Relaxed structures: I4/mmm Ba4As2O(001) on P21/c Sr2B2O5(001)

3 cells of Ba4As2O(001) on 2 of Sr2B2O5(001), with [010] along [010]; the film is strained by +3.9% and +0.2% in the plane and −1.0% along its normal. The learned potential PET-MAD placed the film on the substrate, for up to three pairs of terminations. DFT then relaxed up to 6 Å on each side of the interface, with the rest of the substrate held and the rest of the film rigid, and the same atoms of each slab alone.

The interface (18 As, 32 B, 36 Ba, 89 O and 32 Sr atoms), relaxed in r2SCAN+rVV10:
207
Lattice="5.3353 0 0 0 15.4451 0 0 0 60.48" pbc="T T F"
O 4.655 6.994 6.727
O 4.655 14.717 6.727
Sr 3.099 1.355 6.99
O 1.507 3.147 7.01
Sr 3.099 9.078 6.99
O 1.507 10.869 7.01
O 4.436 3.324 7.184
Sr 2.914 5.225 7.242
O 4.436 11.046 7.184
Sr 2.914 12.948 7.242
B 0.358 3.572 7.574
B 0.358 11.294 7.574
B 0.14 7.442 7.696
B 0.14 15.165 7.696
O 1.495 7.328 7.818
O 1.495 15.051 7.818
O 4.725 0.465 8.703
O 0.604 4.434 8.725
O 4.725 8.187 8.703
O 0.604 12.157 8.725
O 3.778 5.241 9.558
O 3.778 12.964 9.558
B 5.131 5.141 9.677
B 5.131 12.864 9.677
B 4.945 1.266 9.848
B 4.945 8.989 9.848
Sr 2.409 7.31 10.271
Sr 2.409 15.033 10.271
O 0.817 1.459 10.418
O 3.793 1.725 10.409
O 0.817 9.182 10.418
O 3.793 9.448 10.409
Sr 2.191 3.531 10.611
Sr 2.191 11.253 10.611
O 0.537 5.647 10.704
O 0.537 13.37 10.704
O 3.176 7.284 12.628
O 3.176 15.006 12.628
Sr 4.854 1.72 12.72
Sr 4.854 9.443 12.72
O 3.486 3.795 12.874
O 3.486 11.518 12.874
O 1.132 3.505 12.952
O 1.132 11.227 12.952
Sr 5.094 5.646 13.055
Sr 5.094 13.369 13.055
B 2.296 3.959 13.491
B 2.296 11.681 13.491
B 2.42 0.102 13.623
B 2.42 7.825 13.623
O 1.073 0.01 13.761
O 1.073 7.733 13.761
O 3.22 0.867 14.546
O 3.22 8.59 14.546
O 2.116 4.722 14.677
O 2.116 12.445 14.677
O 4.263 5.579 15.462
O 4.263 13.302 15.462
B 2.916 5.487 15.6
B 2.916 13.21 15.6
B 3.039 1.631 15.732
B 3.039 9.354 15.732
Sr 0.241 7.666 16.168
Sr 0.241 15.389 16.168
O 1.849 1.794 16.349
O 4.203 2.085 16.272
O 1.849 9.517 16.349
O 4.203 9.807 16.272
Sr 0.482 3.87 16.504
Sr 0.482 11.592 16.504
O 2.16 6.029 16.596
O 2.16 13.751 16.596
O 4.827 7.639 18.529
O 4.827 15.361 18.529
Sr 3.149 2.075 18.621
Sr 3.149 9.798 18.621
O 4.517 4.151 18.776
O 4.517 11.873 18.776
O 1.536 3.86 18.853
O 1.536 11.583 18.853
Sr 2.909 6.002 18.957
Sr 2.909 13.724 18.957
B 0.372 4.314 19.393
B 0.372 12.037 19.393
B 0.248 0.458 19.525
B 0.248 8.18 19.525
O 1.595 0.366 19.663
O 1.595 8.088 19.663
O 4.783 1.223 20.448
O 4.783 8.945 20.448
O 0.552 5.078 20.579
O 0.552 12.8 20.579
O 3.74 5.935 21.363
O 3.74 13.657 21.363
B 5.088 5.843 21.501
B 5.088 13.565 21.501
B 4.964 1.986 21.634
B 4.964 9.709 21.634
Sr 2.426 0.299 22.07
Sr 2.426 8.022 22.07
O 3.8 2.441 22.173
O 3.8 10.163 22.173
O 0.819 2.15 22.251
O 0.819 9.872 22.251
Sr 2.186 4.225 22.405
Sr 2.186 11.948 22.405
O 0.508 6.384 22.497
O 0.508 14.107 22.497
O 3.148 7.945 24.393
O 3.165 0.314 24.493
Sr 4.847 10.154 24.488
Sr 4.851 2.416 24.557
O 3.461 4.48 24.695
O 1.121 11.935 24.698
O 3.478 12.238 24.702
O 1.114 4.211 24.772
Sr 5.077 6.33 24.78
Sr 5.089 14.08 24.928
B 2.275 4.675 25.309
B 2.269 12.366 25.288
B 2.382 8.526 25.355
B 2.429 0.826 25.521
O 1.035 8.419 25.491
O 1.085 0.716 25.684
O 3.167 9.35 26.225
O 3.244 1.569 26.456
O 2.094 5.482 26.473
O 2.042 13.073 26.496
O 4.306 6.222 27.105
B 2.961 6.306 27.292
O 4.154 13.95 27.381
B 2.918 9.951 27.486
B 2.803 13.817 27.456
B 3.038 2.416 27.587
Sr 0.155 8.251 27.847
O 1.681 10.121 27.983
Sr 0.258 0.704 28.115
O 1.823 2.635 28.135
O 4.186 2.89 28.142
O 2.326 7.074 28.192
O 4.039 10.231 28.197
Sr 0.461 4.699 28.256
Sr 0.318 12.076 28.302
O 2.002 14.286 28.455
Ba 2.788 8.983 30.405
Ba 2.998 3.183 30.601
Ba 2.89 13.997 30.835
As 0.08 6.168 31.094
As 0.146 0.953 31.334
As 0.22 11.436 31.357
Ba 2.809 6.18 33.286
O 2.824 8.76 33.319
O 2.863 3.565 33.387
Ba 0.155 8.724 33.432
Ba 0.186 3.662 33.482
Ba 2.842 11.303 33.604
Ba 0.177 13.885 33.625
O 2.837 13.917 33.606
Ba 2.832 1.04 33.752
As 0.17 1.029 35.86
As 0.17 6.177 35.86
As 0.17 11.326 35.86
Ba 2.837 3.603 36.54
Ba 2.837 8.752 36.54
Ba 2.837 13.9 36.54
Ba 0.17 1.029 39.103
Ba 0.17 6.177 39.103
Ba 0.17 11.326 39.103
As 2.838 3.603 39.784
As 2.838 8.752 39.784
As 2.838 13.9 39.784
O 0.169 1.029 42.088
Ba 2.837 1.029 42.088
Ba 0.17 3.603 42.088
O 0.169 6.178 42.088
Ba 2.837 6.177 42.088
Ba 0.17 8.752 42.088
O 0.169 11.326 42.088
Ba 2.837 11.326 42.088
Ba 0.17 13.9 42.088
As 2.838 3.603 44.393
As 2.838 8.752 44.393
As 2.838 13.9 44.393
Ba 0.17 1.029 45.073
Ba 0.17 6.178 45.073
Ba 0.17 11.326 45.073
Ba 2.837 3.603 47.637
Ba 2.837 8.752 47.637
Ba 2.837 13.9 47.637
As 0.17 1.029 48.318
As 0.17 6.178 48.318
As 0.17 11.326 48.318
Ba 2.838 1.034 50.729
Ba 2.838 6.183 50.729
Ba 2.838 11.331 50.729
Ba 0.168 3.603 50.797
Ba 0.168 8.752 50.797
Ba 0.168 13.9 50.797
O 2.844 3.607 51.132
O 2.844 8.755 51.132
O 2.844 13.903 51.132
As 0.168 1.025 52.973
As 0.168 6.173 52.973
As 0.168 11.321 52.973
Ba 2.845 3.619 53.686
Ba 2.845 8.768 53.686
Ba 2.845 13.916 53.686

The strained slab of I4/mmm Ba4As2O(001) alone (18 As, 36 Ba and 9 O atoms), relaxed in r2SCAN+rVV10:
63
Lattice="5.3353 0 0 0 15.4451 0 0 0 38.4" pbc="T T F"
Ba 2.862 3.654 7.665
Ba 2.848 8.782 7.665
Ba 2.862 13.947 7.663
As 0.193 1.063 8.323
As 0.195 6.213 8.323
As 0.195 11.36 8.324
O 2.862 3.644 10.21
O 2.858 8.786 10.211
O 2.863 13.939 10.209
Ba 0.193 3.638 10.498
Ba 0.189 8.791 10.499
Ba 0.192 13.935 10.502
Ba 2.859 1.067 10.57
Ba 2.861 6.215 10.583
Ba 2.858 11.363 10.565
As 0.193 1.063 12.974
As 0.193 6.212 12.974
As 0.193 11.36 12.974
Ba 2.86 3.638 13.654
Ba 2.86 8.786 13.654
Ba 2.86 13.935 13.654
Ba 0.193 1.064 16.217
Ba 0.193 6.212 16.217
Ba 0.193 11.36 16.217
As 2.861 3.638 16.898
As 2.861 8.786 16.898
As 2.861 13.935 16.898
O 0.192 1.064 19.203
Ba 2.86 1.064 19.203
Ba 0.193 3.638 19.202
O 0.192 6.212 19.203
Ba 2.86 6.212 19.203
Ba 0.193 8.786 19.202
O 0.192 11.36 19.203
Ba 2.86 11.36 19.203
Ba 0.193 13.934 19.202
As 2.861 3.638 21.507
As 2.861 8.786 21.507
As 2.861 13.934 21.507
Ba 0.193 1.064 22.188
Ba 0.193 6.212 22.188
Ba 0.193 11.361 22.188
Ba 2.86 3.638 24.751
Ba 2.86 8.786 24.751
Ba 2.86 13.934 24.751
As 0.193 1.064 25.432
As 0.193 6.212 25.432
As 0.193 11.361 25.432
Ba 2.861 1.069 27.843
Ba 2.861 6.217 27.843
Ba 2.861 11.366 27.843
Ba 0.191 3.638 27.911
Ba 0.191 8.786 27.911
Ba 0.191 13.935 27.911
O 2.867 3.641 28.246
O 2.867 8.79 28.246
O 2.867 13.938 28.246
As 0.191 1.059 30.087
As 0.191 6.207 30.087
As 0.191 11.356 30.087
Ba 2.868 3.654 30.8
Ba 2.868 8.802 30.8
Ba 2.868 13.95 30.8
